Relaxed structures: R-3m Ba2PCl(10-14) on F-43m CdTe(100)

2 cells of Ba2PCl(10-14) on 4 of CdTe(100), with [1-210] along [01-1]; the film is strained by +0.6% and −0.6% in the plane and +0.2% along its normal. The learned potential PET-MAD placed the film on the substrate, for up to three pairs of terminations. DFT then relaxed up to 6 Å on each side of the interface, with the rest of the substrate held and the rest of the film rigid, and the same atoms of each slab alone.

The strained slab of R-3m Ba2PCl(10-14) alone (28 Ba, 14 Cl and 14 P atoms), relaxed in r2SCAN+rVV10:
56
Lattice="0 9.2304 0 -9.2304 0 0 0 0 33.6" pbc="T T F"
Ba -4.748 2.37 6.972
Ba -4.748 6.986 6.973
P -6.776 0.062 7.088
Cl -2.281 0.063 7.061
Ba -8.963 2.371 7.125
P -6.776 4.678 7.089
Cl -2.28 4.676 7.06
Ba -8.963 6.985 7.125
Ba -7.008 0.062 10.194
Cl -4.546 2.368 10.222
Ba -7.008 4.677 10.195
Cl -4.546 6.984 10.222
P -9.172 2.369 10.265
P -9.172 6.984 10.265
Ba -2.096 0.061 10.355
Ba -2.096 4.676 10.355
Ba -0.133 2.38 13.435
Ba -0.133 6.995 13.435
Cl -6.898 0.052 13.537
P -2.282 0.053 13.536
Cl -6.898 4.667 13.537
P -2.282 4.668 13.536
Ba -4.433 2.338 13.633
Ba -4.433 6.953 13.633
Ba -2.499 0.072 16.705
Ba -2.499 4.688 16.705
P -4.648 2.36 16.806
Cl -0.034 2.36 16.808
P -4.648 6.975 16.806
Cl -0.034 6.975 16.808
Ba -6.799 0.031 16.904
Ba -6.799 4.646 16.904
Ba -4.865 2.38 19.975
Ba -4.865 6.995 19.975
P -7.015 0.053 20.076
Cl -2.4 0.052 20.078
P -7.015 4.668 20.076
Cl -2.4 4.667 20.078
Ba -9.165 2.338 20.174
Ba -9.165 6.953 20.174
Ba -7.205 0.046 23.246
Ba -7.205 4.661 23.246
Ba -2.278 0.044 23.434
Cl -4.742 2.358 23.393
P -0.127 2.356 23.354
Ba -2.278 4.659 23.434
Cl -4.742 6.973 23.393
P -0.127 6.971 23.354
P -2.496 0.044 26.534
Ba -0.312 2.353 26.477
P -2.496 4.659 26.534
Ba -0.312 6.968 26.477
Cl -7.01 0.051 26.555
Cl -7.01 4.666 26.555
Ba -4.513 2.347 26.657
Ba -4.513 6.962 26.657

The interface (28 Ba, 28 Cd, 14 Cl, 14 P and 28 Te atoms), relaxed in r2SCAN+rVV10:
112
Lattice="0 9.2304 0 -9.2304 0 0 0 0 57.6" pbc="T T F"
Te -0.024 2.299 6.62
Te -4.64 6.915 6.62
Cd -9.229 0.595 8.691
Cd -9.217 4.02 8.681
Cd -4.614 5.21 8.691
Cd -4.602 8.635 8.681
Te -6.919 0.006 10.204
Te -2.306 0.007 10.216
Te -6.921 4.622 10.216
Te -2.304 4.622 10.204
Cd -6.899 2.311 11.86
Cd -2.329 2.32 11.862
Cd -6.945 6.935 11.862
Cd -2.283 6.926 11.86
Te -4.615 2.308 13.482
Te 0 2.308 13.482
Te -4.615 6.923 13.482
Te 0 6.923 13.482
Cd -4.615 0 15.114
Cd 0 0 15.114
Cd -4.615 4.615 15.114
Cd 0 4.615 15.114
Te -6.923 0 16.745
Te -2.308 0 16.745
Te -6.923 4.615 16.745
Te -2.308 4.615 16.745
Cd -6.923 2.308 18.377
Cd -2.308 2.308 18.377
Cd -6.923 6.923 18.377
Cd -2.308 6.923 18.377
Te -4.615 2.308 20.009
Te 0 2.308 20.009
Te -4.615 6.923 20.009
Te 0 6.923 20.009
Cd -4.615 0 21.641
Cd 0 0 21.641
Cd -4.615 4.615 21.641
Cd 0 4.615 21.641
Te -6.923 0 23.273
Te -2.308 0 23.273
Te -6.923 4.615 23.273
Te -2.308 4.615 23.273
Cd -7.013 2.307 24.887
Cd -2.327 2.322 24.909
Cd -7.012 6.923 24.887
Cd -2.328 6.909 24.909
Te -0.022 2.475 26.537
Te -0.022 6.758 26.536
Te -4.682 2.166 26.564
Te -4.683 7.07 26.566
Cd -3.855 4.617 27.479
Cd -3.158 0.005 27.894
Cd -0.469 0 27.89
Cd -8.785 4.618 28.478
Te -7.158 0.017 29.17
Te -2.34 4.62 29.75
P -7.396 4.624 30.536
Ba -5.085 2.384 30.596
Ba -5.088 6.864 30.574
Ba -0.195 2.17 31.311
Ba -0.198 7.077 31.309
Cl -2.811 0.011 31.481
P -7.025 0.004 31.641
Cl -4.619 4.635 32.606
Ba -7.287 4.63 34.276
P -0.26 2.348 34.467
P -0.261 6.91 34.467
Ba -7.365 0.013 34.63
Ba -2.499 0.013 34.695
Ba -2.446 4.629 34.75
Cl -4.994 2.147 34.864
Cl -4.996 7.11 34.872
Ba -0.413 2.336 37.779
Ba -0.413 6.951 37.779
Cl -7.178 0.008 37.882
P -2.562 0.008 37.88
Cl -7.178 4.623 37.882
P -2.562 4.624 37.88
Ba -4.713 2.294 37.977
Ba -4.713 6.909 37.977
Ba -2.779 0.028 41.049
Ba -2.779 4.644 41.049
P -4.929 2.316 41.15
Cl -0.314 2.316 41.152
Ba -7.079 4.602 41.248
P -4.929 6.931 41.15
Cl -0.314 6.931 41.152
Ba -7.079 9.217 41.248
Ba -5.145 2.336 44.32
Ba -5.145 6.951 44.32
P -7.295 0.008 44.421
Cl -2.68 0.008 44.422
P -7.295 4.624 44.421
Cl -2.68 4.623 44.422
Ba -0.215 2.294 44.518
Ba -0.215 6.909 44.518
Ba -7.485 0.002 47.59
Ba -7.485 4.617 47.59
Cl -5.022 2.314 47.737
P -0.407 2.311 47.698
Cl -5.022 6.929 47.737
P -0.407 6.927 47.698
Ba -2.558 0 47.778
Ba -2.558 4.615 47.778
Ba -0.592 2.309 50.821
Ba -0.592 6.924 50.821
Cl -7.29 0.007 50.899
P -2.776 0 50.878
Cl -7.29 4.622 50.899
P -2.776 4.615 50.878
Ba -4.793 2.303 51.001
Ba -4.793 6.918 51.001
